Relaxed structures from a DFT study of the reaction Si2H6* → SiH3SiH2* + H* on Mo(110) precovered with 8.9 Cl per nm²

They can include metastable forms and reference structures, such as a clean host or a free molecule. Learned potentials proposed many of the starting structures, and made any amorphous part.

A slab (Cl10Mo64), relaxed in rev-vdW-DF2 with the first 32 atoms held:
74
Lattice="10.9074 0 0 -3.6358 10.2836 0 0 0 25" pbc="T T F"
Mo 0 0 6
Mo 2.727 0 6
Mo 5.454 0 6
Mo 8.181 0 6
Mo -0.909 2.571 6
Mo 1.818 2.571 6
Mo 4.545 2.571 6
Mo 7.272 2.571 6
Mo -1.818 5.142 6
Mo 0.909 5.142 6
Mo 3.636 5.142 6
Mo 6.363 5.142 6
Mo -2.727 7.713 6
Mo 0 7.713 6
Mo 2.727 7.713 6
Mo 5.454 7.713 6
Mo 0.909 1.285 8.226
Mo 3.636 1.285 8.226
Mo 6.363 1.285 8.226
Mo 9.089 1.285 8.226
Mo 0 3.856 8.226
Mo 2.727 3.856 8.226
Mo 5.454 3.856 8.226
Mo 8.181 3.856 8.226
Mo -0.909 6.427 8.226
Mo 1.818 6.427 8.226
Mo 4.545 6.427 8.226
Mo 7.272 6.427 8.226
Mo -1.818 8.998 8.226
Mo 0.909 8.998 8.226
Mo 3.636 8.998 8.226
Mo 6.363 8.998 8.226
Mo 10.897 0 10.435
Mo 1.825 2.566 10.357
Mo 3.633 5.152 10.435
Mo 6.353 5.163 10.439
Mo 5.437 7.725 10.362
Mo 8.157 7.715 10.439
Mo 5.448 0.005 10.533
Mo 8.192 0.01 10.469
Mo -0.89 2.562 10.502
Mo 4.556 2.587 10.469
Mo 7.285 2.56 10.503
Mo -1.786 5.119 10.494
Mo 0.924 5.126 10.502
Mo 0.015 7.704 10.503
Mo 2.721 7.699 10.469
Mo -0.92 10.268 10.469
Mo 0.988 1.459 12.53
Mo 2.588 3.725 12.529
Mo 4.663 6.543 12.55
Mo 8.078 3.931 12.591
Mo -1.014 6.498 12.591
Mo 6.295 8.848 12.55
Mo -1.822 9.04 12.649
Mo 3.701 1.241 12.732
Mo 6.38 1.296 12.656
Mo 5.411 3.846 12.651
Mo 7.376 6.353 12.661
Mo 0.905 8.98 12.656
Mo 3.627 9.005 12.659
Mo 9.165 1.229 12.755
Mo 1.896 6.375 12.755
Mo -0.049 3.892 12.907
Cl 3.614 5.171 14.349
Cl 10.87 0.013 14.35
Cl 7.641 0.346 14.611
Cl 5.123 2.291 14.62
Cl 1.482 2.809 14.64
Cl 9.13 3.122 14.637
Cl 0.099 5.777 14.638
Cl 6.151 7.22 14.61
Cl 2.221 8.107 14.611
Cl -0.454 9.831 14.619
